Relaxed structures from a DFT study of CH4 adsorbed on amorphous SiO2 with 2.1 OSiMe3 and 2.1 OH per nm²

They can include metastable forms and reference structures, such as a clean host or a free molecule. Learned potentials proposed many of the starting structures, and made any amorphous part.

A slab (C10H40O60Si32), relaxed in r2SCAN+rVV10 with the first 34 atoms held:
142
Lattice="12.0481 0 0 -0.1842 12.0409 0 0 0 31" pbc="T T F"
H 6.495 8.504 5
H 1.397 2.37 5.221
H 5.891 4.253 5.189
H 11.44 11.547 5.236
O 0.269 11.591 5.618
O 0.771 2.226 5.933
O 8.161 3.645 6.092
H 10.633 4.226 6.212
Si 6.606 3.958 6.436
Si 6.571 8.685 6.449
Si 0.771 0.764 6.654
O 7.192 10.182 6.744
H 2.94 4.14 6.884
Si 9.444 3.98 7.027
O 5.941 2.668 7.147
O 7.549 7.546 7.092
O 5.076 8.57 7.086
O 2.237 0.405 7.21
O 6.488 5.182 7.481
O 9.145 0.083 7.704
O 11.695 0.874 7.784
O 9.067 5.368 7.81
O 3.884 10.753 7.875
O 9.703 2.679 7.951
Si 7.654 6.183 7.968
Si 7.948 10.878 8
Si 3.326 0.06 8.346
Si 10.2 1.178 8.301
Si 4.285 9.267 8.312
O 8.806 9.659 8.647
O 2.967 8.441 8.835
O 6.863 11.426 9.101
O 5.329 9.28 9.562
O 2.308 11.819 9.685
Si 3.015 4.297 8.332
O 3.013 5.893 8.458
O 4.472 1.163 8.66
Si 5.365 2.514 8.667
O 4.386 3.746 8.99
O 1.807 3.598 9.16
O 7.321 6.44 9.528
Si 2.849 7.019 9.574
O 6.536 2.612 9.801
O 10.341 1.095 9.907
Si 9.207 9.476 10.21
O 1.409 6.782 10.283
O 10.683 10.032 10.473
O 11.74 3.26 10.564
O 4.141 7.023 10.572
Si 1.308 3.317 10.679
O 9.015 7.966 10.718
Si 7.103 11.476 10.701
O 9.044 3.164 10.789
Si 10.46 2.354 10.935
Si 4.968 8.393 10.909
Si 7.608 2.429 11.007
Si 7.671 7.083 10.963
Si 2.019 0.294 11.141
O 7.938 0.849 11.079
O 8.181 10.355 11.103
O 1.981 1.927 11.221
O 0.332 11.826 11.38
O 6.414 7.989 11.501
O 1.704 4.578 11.651
O 5.851 11.259 11.699
Si 1.171 6.122 11.756
O 3.962 9.243 11.845
Si 11.409 10.617 11.793
O 7.97 6.014 12.12
O 0.223 9.362 12.332
O 2.78 11.63 12.261
O 10.726 1.832 12.431
O 11.714 6.135 12.362
O 7.103 2.769 12.512
O 1.946 7.199 12.713
O 10.318 11.255 12.838
Si 3.366 10.271 12.942
Si 1.142 8.485 13.343
H 7.982 10.262 13.343
Si 5.957 11.212 13.344
Si 10.301 0.711 13.51
H 4.337 3.17 13.708
Si 8.302 6.262 13.708
Si 7.344 1.841 13.842
O 9.72 7.062 13.801
O 7.151 10.225 13.835
O 6.229 0.679 13.879
O 8.762 1.058 13.902
H 5.084 4.762 13.907
Si 11.246 6.559 13.888
O 2.261 9.524 13.866
O 4.574 10.647 13.935
H 7.025 8.061 14.206
C 4.576 3.95 14.436
O 7.133 7.125 14.425
O 0.109 7.835 14.399
O 8.56 4.878 14.455
H 7.905 4.218 14.732
O 11.209 0.786 14.825
H 3.631 4.349 14.811
O 11.503 5.341 14.886
O 7.081 2.773 15.134
H 10.619 9.688 15.232
H 2.908 6.729 15.251
H 4.624 7.126 15.474
H 1.377 11.046 15.655
Si 5.621 3.287 15.825
H 9.166 10.525 15.795
C 3.633 7.187 15.922
H 4.536 1.063 15.953
H 0.753 2.873 15.953
C 10.22 10.331 16.018
H 3.368 8.231 16.084
Si 11.175 11.918 16.219
H 1.926 4.147 16.307
Si 11.667 4.996 16.502
H 6.518 5.481 16.548
C 0.941 11.615 16.478
H 1.672 0.517 16.561
H 9.685 3.509 16.592
C 0.969 3.717 16.612
C 4.811 1.842 16.666
H 3.632 6.659 16.875
C 6.109 4.598 17.044
H 1.025 6.977 17.041
H 10.252 9.761 16.951
H 9.288 5.146 17.101
H 3.9 2.172 17.172
C 10.049 4.365 17.162
H 11.364 7.314 17.306
H 5.467 1.398 17.418
C 0.091 6.552 17.413
H 1.112 11.048 17.397
H 9.589 1.09 17.454
C 10.639 0.845 17.634
H 1.084 3.338 17.63
H 5.244 4.917 17.629
H 6.861 4.214 17.738
H 11.176 1.778 17.804
H 10.148 4.067 18.209
H 0.211 6.348 18.48
H 10.689 0.256 18.554

A slab (C10H40O60Si32), relaxed in r2SCAN+rVV10 with the first 34 atoms held:
142
Lattice="12.0481 0 0 -0.1842 12.0409 0 0 0 31" pbc="T T F"
H 6.495 8.504 5
H 1.397 2.37 5.221
H 5.891 4.253 5.189
H 11.44 11.547 5.236
O 0.269 11.591 5.618
O 0.771 2.226 5.933
O 8.161 3.645 6.092
H 10.633 4.226 6.212
Si 6.606 3.958 6.436
Si 6.571 8.685 6.449
Si 0.771 0.764 6.654
O 7.192 10.182 6.744
H 2.94 4.14 6.884
Si 9.444 3.98 7.027
O 5.941 2.668 7.147
O 7.549 7.546 7.092
O 5.076 8.57 7.086
O 2.237 0.405 7.21
O 6.488 5.182 7.481
O 9.145 0.083 7.704
O 11.695 0.874 7.784
O 9.067 5.368 7.81
O 3.884 10.753 7.875
O 9.703 2.679 7.951
Si 7.654 6.183 7.968
Si 7.948 10.878 8
Si 3.326 0.06 8.346
Si 10.2 1.178 8.301
Si 4.285 9.267 8.312
O 8.806 9.659 8.647
O 2.967 8.441 8.835
O 6.863 11.426 9.101
O 5.329 9.28 9.562
O 2.308 11.819 9.685
Si 3.015 4.297 8.332
O 3.027 5.894 8.454
O 4.474 1.161 8.66
Si 5.365 2.513 8.667
O 4.383 3.741 8.991
O 1.802 3.61 9.163
O 7.319 6.442 9.528
Si 2.859 7.018 9.57
O 6.537 2.614 9.8
O 10.339 1.094 9.907
Si 9.203 9.472 10.209
O 1.42 6.782 10.276
O 10.683 10.024 10.458
O 11.737 3.257 10.571
O 4.146 7.025 10.573
Si 1.305 3.321 10.682
O 9.013 7.964 10.723
Si 7.102 11.476 10.702
O 9.043 3.162 10.797
Si 10.458 2.348 10.94
Si 4.971 8.395 10.912
Si 7.605 2.429 11.008
Si 7.672 7.076 10.966
Si 2.011 0.298 11.136
O 7.938 0.849 11.076
O 8.177 10.351 11.103
O 1.982 1.931 11.218
O 0.321 11.837 11.362
O 6.414 7.98 11.51
O 1.696 4.581 11.656
Si 1.172 6.129 11.747
O 5.849 11.268 11.702
Si 11.414 10.614 11.772
O 3.968 9.244 11.852
O 7.977 5.994 12.11
O 11.703 6.173 12.318
O 0.25 9.369 12.297
O 2.763 11.627 12.258
O 10.723 1.817 12.435
O 7.093 2.766 12.512
O 1.946 7.195 12.72
O 10.314 11.234 12.817
Si 3.357 10.275 12.943
Si 1.142 8.491 13.331
H 7.948 10.231 13.343
Si 5.944 11.224 13.349
Si 10.287 0.684 13.496
Si 8.332 6.185 13.7
Si 7.339 1.836 13.84
O 9.719 7.034 13.803
O 7.126 10.232 13.849
O 6.209 0.692 13.887
O 8.745 1.031 13.879
H 4.288 3.509 13.905
Si 11.256 6.566 13.858
O 2.258 9.523 13.869
O 4.556 10.668 13.936
H 5.268 4.97 14.116
H 6.931 7.876 14.235
O 8.659 4.785 14.395
O 0.087 7.861 14.377
O 7.141 6.965 14.471
C 4.691 4.206 14.644
H 8.005 4.147 14.723
O 11.181 0.732 14.822
O 11.576 5.334 14.815
H 4.207 7.514 14.984
O 7.119 2.768 15.14
H 3.847 4.716 15.117
H 10.48 9.675 15.24
H 0.427 2.598 15.68
H 1.885 3.587 15.698
H 9.026 10.531 15.773
H 1.235 10.904 15.8
H 4.485 1.21 15.926
Si 5.733 3.346 15.922
C 4.363 7.925 15.981
H 5.197 8.623 15.957
C 10.071 10.321 16.02
C 0.956 3.376 16.234
Si 11.055 11.887 16.238
H 3.466 8.452 16.302
Si 11.965 4.911 16.368
H 1.564 0.409 16.64
H 1.81 6.493 16.579
C 0.796 11.528 16.582
C 4.843 1.907 16.686
H 6.834 5.404 16.727
H 4.591 7.115 16.671
H 9.784 3.843 16.812
H 10.074 9.747 16.951
C 0.898 6.29 17.147
H 1.221 2.979 17.218
C 6.373 4.532 17.197
H 0.327 7.22 17.192
H 9.454 1.174 17.309
H 3.978 2.259 17.254
C 10.378 4.622 17.294
H 9.773 5.533 17.305
H 5.49 1.355 17.373
H 0.911 10.997 17.53
C 10.473 0.883 17.58
H 11.042 1.795 17.764
H 7.116 4.057 17.841
H 5.558 4.889 17.832
H 1.194 6.027 18.166
H 10.561 4.327 18.33
H 10.421 0.323 18.517

A slab (C10H40O60Si32), relaxed in r2SCAN+rVV10 with the first 34 atoms held:
142
Lattice="12.0481 0 0 -0.1842 12.0409 0 0 0 31" pbc="T T F"
H 6.495 8.504 5
H 1.397 2.37 5.221
H 5.891 4.253 5.189
H 11.44 11.547 5.236
O 0.269 11.591 5.618
O 0.771 2.226 5.933
O 8.161 3.645 6.092
H 10.633 4.226 6.212
Si 6.606 3.958 6.436
Si 6.571 8.685 6.449
Si 0.771 0.764 6.654
O 7.192 10.182 6.744
H 2.94 4.14 6.884
Si 9.444 3.98 7.027
O 5.941 2.668 7.147
O 7.549 7.546 7.092
O 5.076 8.57 7.086
O 2.237 0.405 7.21
O 6.488 5.182 7.481
O 9.145 0.083 7.704
O 11.695 0.874 7.784
O 9.067 5.368 7.81
O 3.884 10.753 7.875
O 9.703 2.679 7.951
Si 7.654 6.183 7.968
Si 7.948 10.878 8
Si 3.326 0.06 8.346
Si 10.2 1.178 8.301
Si 4.285 9.267 8.312
O 8.806 9.659 8.647
O 2.967 8.441 8.835
O 6.863 11.426 9.101
O 5.329 9.28 9.562
O 2.308 11.819 9.685
Si 3.015 4.297 8.331
O 3.014 5.893 8.458
O 4.472 1.163 8.661
Si 5.365 2.514 8.666
O 4.386 3.746 8.989
O 1.807 3.599 9.16
O 7.32 6.44 9.528
Si 2.85 7.019 9.574
O 6.536 2.612 9.8
O 10.341 1.095 9.907
Si 9.206 9.476 10.21
O 1.408 6.781 10.282
O 10.683 10.031 10.474
O 11.741 3.261 10.564
O 4.14 7.023 10.573
Si 1.309 3.318 10.679
O 9.014 7.966 10.718
Si 7.103 11.476 10.701
O 9.044 3.165 10.786
Si 10.46 2.355 10.934
Si 4.968 8.394 10.909
Si 7.608 2.43 11.005
Si 7.67 7.083 10.963
Si 2.017 0.295 11.14
O 7.937 0.849 11.078
O 8.181 10.355 11.104
O 1.982 1.928 11.22
O 0.33 11.829 11.377
O 6.413 7.988 11.502
O 1.705 4.579 11.651
O 5.851 11.26 11.699
Si 1.171 6.123 11.755
O 3.963 9.244 11.845
Si 11.409 10.619 11.792
O 7.971 6.012 12.118
O 0.225 9.365 12.33
O 2.777 11.63 12.261
O 10.724 1.834 12.431
O 11.714 6.135 12.361
O 7.104 2.771 12.509
O 1.946 7.2 12.711
O 10.319 11.256 12.838
Si 3.364 10.272 12.942
Si 1.142 8.486 13.342
H 7.978 10.261 13.349
Si 5.955 11.215 13.345
Si 10.3 0.713 13.509
H 4.327 3.14 13.711
Si 8.304 6.255 13.706
Si 7.343 1.843 13.84
O 9.72 7.058 13.803
O 7.147 10.227 13.84
O 6.226 0.683 13.876
O 8.759 1.056 13.899
H 5.065 4.738 13.888
Si 11.247 6.558 13.888
O 2.261 9.523 13.866
O 4.571 10.65 13.935
H 7.013 8.044 14.207
C 4.564 3.93 14.429
O 8.566 4.867 14.447
O 7.133 7.112 14.428
O 0.108 7.836 14.397
H 7.909 4.213 14.733
O 11.208 0.791 14.824
H 3.617 4.326 14.802
O 11.507 5.339 14.884
O 7.08 2.775 15.131
H 10.631 9.69 15.229
H 2.901 6.739 15.258
H 4.621 7.151 15.413
H 1.384 11.063 15.655
Si 5.618 3.287 15.82
H 9.175 10.521 15.793
H 0.757 2.874 15.938
C 3.648 7.206 15.899
H 4.544 1.059 15.967
C 10.229 10.331 16.015
H 3.38 8.246 16.069
Si 11.177 11.923 16.218
H 1.928 4.145 16.309
Si 11.67 4.993 16.499
H 6.495 5.496 16.523
C 0.945 11.631 16.477
H 1.669 0.537 16.558
H 9.685 3.51 16.585
C 0.97 3.712 16.606
C 4.821 1.843 16.675
H 3.689 6.68 16.852
H 10.263 9.762 16.948
C 6.107 4.608 17.027
H 1.038 6.964 17.044
H 9.29 5.149 17.09
H 3.911 2.17 17.186
C 10.049 4.366 17.155
H 11.378 7.314 17.299
H 9.583 1.086 17.448
H 5.485 1.406 17.424
C 0.099 6.546 17.411
H 1.121 11.068 17.397
C 10.633 0.846 17.631
H 1.082 3.323 17.621
H 5.248 4.916 17.627
H 6.876 4.235 17.708
H 11.165 1.782 17.802
H 10.143 4.069 18.203
H 0.211 6.343 18.48
H 10.684 0.258 18.551

A slab (C10H40O60Si32), relaxed in r2SCAN+rVV10 with the first 34 atoms held:
142
Lattice="12.0481 0 0 -0.1842 12.0409 0 0 0 31" pbc="T T F"
H 6.495 8.504 5
H 1.397 2.37 5.221
H 5.891 4.253 5.189
H 11.44 11.547 5.236
O 0.269 11.591 5.618
O 0.771 2.226 5.933
O 8.161 3.645 6.092
H 10.633 4.226 6.212
Si 6.606 3.958 6.436
Si 6.571 8.685 6.449
Si 0.771 0.764 6.654
O 7.192 10.182 6.744
H 2.94 4.14 6.884
Si 9.444 3.98 7.027
O 5.941 2.668 7.147
O 7.549 7.546 7.092
O 5.076 8.57 7.086
O 2.237 0.405 7.21
O 6.488 5.182 7.481
O 9.145 0.083 7.704
O 11.695 0.874 7.784
O 9.067 5.368 7.81
O 3.884 10.753 7.875
O 9.703 2.679 7.951
Si 7.654 6.183 7.968
Si 7.948 10.878 8
Si 3.326 0.06 8.346
Si 10.2 1.178 8.301
Si 4.285 9.267 8.312
O 8.806 9.659 8.647
O 2.967 8.441 8.835
O 6.863 11.426 9.101
O 5.329 9.28 9.562
O 2.308 11.819 9.685
Si 3.016 4.296 8.331
O 3.023 5.893 8.453
O 4.473 1.162 8.66
Si 5.365 2.513 8.666
O 4.385 3.743 8.991
O 1.807 3.603 9.162
O 7.319 6.438 9.529
Si 2.855 7.017 9.569
O 6.538 2.61 9.798
O 10.339 1.094 9.907
Si 9.203 9.472 10.21
O 1.413 6.779 10.272
O 10.682 10.021 10.473
O 11.74 3.255 10.566
O 4.143 7.023 10.571
Si 1.307 3.317 10.681
O 9.011 7.963 10.72
Si 7.101 11.478 10.7
O 9.043 3.164 10.788
Si 10.458 2.351 10.936
Si 4.967 8.394 10.91
Si 7.608 2.43 11.005
Si 7.667 7.078 10.966
Si 2.011 0.293 11.139
O 7.939 0.849 11.081
O 8.176 10.352 11.102
O 1.982 1.927 11.221
O 0.321 11.833 11.368
O 6.412 7.987 11.503
O 1.698 4.579 11.653
Si 1.169 6.126 11.745
O 5.845 11.269 11.695
O 3.963 9.244 11.846
Si 11.406 10.62 11.788
O 7.964 6.009 12.123
O 11.704 6.158 12.327
O 0.235 9.378 12.334
O 2.761 11.62 12.264
O 10.717 1.83 12.435
O 7.098 2.773 12.507
O 1.944 7.197 12.708
O 10.303 11.253 12.822
Si 3.36 10.268 12.945
Si 1.144 8.484 13.34
H 7.952 10.238 13.28
Si 5.95 11.222 13.341
Si 10.285 0.703 13.505
H 4.277 3.369 13.711
Si 8.305 6.255 13.71
Si 7.332 1.849 13.841
H 5.232 4.852 13.839
O 9.719 7.061 13.794
O 7.149 10.236 13.818
O 6.215 0.691 13.876
O 8.749 1.063 13.905
Si 11.245 6.559 13.862
O 2.27 9.507 13.877
O 4.568 10.656 13.933
H 6.999 8.037 14.204
C 4.64 4.13 14.407
O 7.137 7.11 14.437
O 0.104 7.833 14.388
O 8.58 4.873 14.458
H 7.928 4.209 14.73
O 11.194 0.755 14.82
H 3.769 4.666 14.795
O 11.519 5.323 14.829
O 7.069 2.79 15.127
H 10.648 9.647 15.223
H 0.487 2.652 15.739
H 9.146 10.467 15.667
Si 5.631 3.39 15.798
H 1.323 11.014 15.764
H 4.452 1.216 15.9
H 1.869 3.737 15.877
C 10.181 10.29 15.971
Si 11.102 11.888 16.222
C 0.92 3.455 16.339
Si 11.818 4.914 16.407
H 6.633 5.532 16.521
H 7.043 11.703 16.53
C 4.73 1.99 16.619
C 0.856 11.596 16.562
H 1.585 0.498 16.651
H 9.691 3.689 16.715
H 5.486 10.857 16.66
H 1.524 6.63 16.779
H 10.147 9.728 16.909
H 7.005 9.968 16.905
C 6.169 4.678 17.019
H 3.814 2.36 17.087
C 6.498 10.919 17.055
C 10.201 4.506 17.229
H 9.534 5.371 17.206
H 9.448 1.076 17.326
H 1.136 3.062 17.336
C 0.585 6.354 17.264
H -0.058 7.238 17.259
H 5.339 1.524 17.397
H 0.991 11.042 17.494
C 10.48 0.824 17.585
H 5.308 5.05 17.579
H 6.885 4.267 17.735
H 11.01 1.756 17.786
H 6.462 11.152 18.118
H 10.348 4.218 18.273
H 0.805 6.107 18.306
H 10.456 0.243 18.51

A slab (C9H36O60Si32), relaxed in r2SCAN+rVV10 with the first 34 atoms held:
137
Lattice="12.0481 0 0 -0.1842 12.0409 0 0 0 31" pbc="T T F"
H 6.495 8.504 5
H 1.397 2.37 5.221
H 5.891 4.253 5.189
H 11.44 11.547 5.236
O 0.269 11.591 5.618
O 0.771 2.226 5.933
O 8.161 3.645 6.092
H 10.633 4.226 6.212
Si 6.606 3.958 6.436
Si 6.571 8.685 6.449
Si 0.771 0.764 6.654
O 7.192 10.182 6.744
H 2.94 4.14 6.884
Si 9.444 3.98 7.027
O 5.941 2.668 7.147
O 7.549 7.546 7.092
O 5.076 8.57 7.086
O 2.237 0.405 7.21
O 6.488 5.182 7.481
O 9.145 0.083 7.704
O 11.695 0.874 7.784
O 9.067 5.368 7.81
O 3.884 10.753 7.875
O 9.703 2.679 7.951
Si 7.654 6.183 7.968
Si 7.948 10.878 8
Si 3.326 0.06 8.346
Si 10.2 1.178 8.301
Si 4.285 9.267 8.312
O 8.806 9.659 8.647
O 2.967 8.441 8.835
O 6.863 11.426 9.101
O 5.329 9.28 9.562
O 2.308 11.819 9.685
Si 3.015 4.296 8.331
O 3.022 5.893 8.454
O 4.473 1.162 8.66
Si 5.365 2.513 8.666
O 4.385 3.743 8.991
O 1.806 3.604 9.162
O 7.318 6.439 9.528
Si 2.855 7.018 9.57
O 6.538 2.611 9.798
O 10.338 1.093 9.907
Si 9.203 9.472 10.21
O 1.414 6.781 10.274
O 10.683 10.021 10.47
O 11.739 3.255 10.567
O 4.143 7.023 10.572
Si 1.306 3.317 10.681
O 9.011 7.963 10.72
Si 7.102 11.477 10.701
O 9.043 3.163 10.791
Si 10.458 2.35 10.937
Si 4.968 8.394 10.91
Si 7.606 2.429 11.005
Si 7.668 7.078 10.965
Si 2.011 0.294 11.138
O 7.938 0.849 11.079
O 8.178 10.352 11.103
O 1.982 1.928 11.221
O 0.32 11.835 11.365
O 6.412 7.986 11.505
O 1.695 4.58 11.654
Si 1.167 6.127 11.746
O 5.847 11.267 11.698
O 3.963 9.244 11.846
Si 11.409 10.619 11.784
O 7.966 6.004 12.118
O 11.701 6.163 12.325
O 0.242 9.378 12.324
O 2.759 11.62 12.264
O 10.721 1.826 12.435
O 7.095 2.771 12.507
O 1.942 7.195 12.713
O 10.308 11.248 12.823
Si 3.359 10.268 12.945
Si 1.142 8.485 13.339
H 7.962 10.251 13.329
Si 5.948 11.223 13.344
Si 10.285 0.699 13.503
Si 8.308 6.238 13.706
Si 7.333 1.846 13.839
H 4.264 3.37 13.759
O 9.715 7.055 13.796
O 7.141 10.237 13.838
O 6.212 0.691 13.88
O 8.746 1.053 13.893
H 5.229 4.848 13.887
Si 11.244 6.563 13.86
O 2.269 9.507 13.877
O 4.565 10.657 13.934
H 6.985 8 14.216
O 8.596 4.85 14.44
O 7.131 7.073 14.441
O 0.095 7.843 14.385
C 4.641 4.123 14.456
H 7.943 4.194 14.729
O 11.185 0.751 14.824
O 11.531 5.327 14.825
H 3.779 4.659 14.862
O 7.083 2.784 15.129
H 10.536 9.674 15.217
H 0.486 2.642 15.719
Si 5.651 3.367 15.825
H 1.877 3.716 15.843
H 9.076 10.511 15.763
H 1.285 10.959 15.752
H 4.462 1.197 15.903
C 10.125 10.311 16.002
Si 11.088 11.889 16.229
C 0.931 3.441 16.315
Si 11.841 4.909 16.397
C 0.84 11.56 16.548
H 1.588 0.451 16.618
C 4.772 1.945 16.635
H 6.658 5.5 16.559
H 9.708 3.7 16.715
H 1.562 6.61 16.759
H 10.138 9.732 16.93
C 6.199 4.641 17.055
H 3.877 2.301 17.152
C 10.226 4.512 17.228
H 9.565 5.383 17.209
H 1.156 3.046 17.309
C 0.627 6.339 17.254
H -0.009 7.227 17.26
H 9.476 1.116 17.354
H 5.41 1.453 17.373
H 0.976 11.014 17.485
C 10.507 0.847 17.598
H 5.344 5.009 17.627
H 11.056 1.77 17.786
H 6.922 4.225 17.76
H 10.374 4.222 18.271
H 0.857 6.084 18.292
H 10.489 0.271 18.527
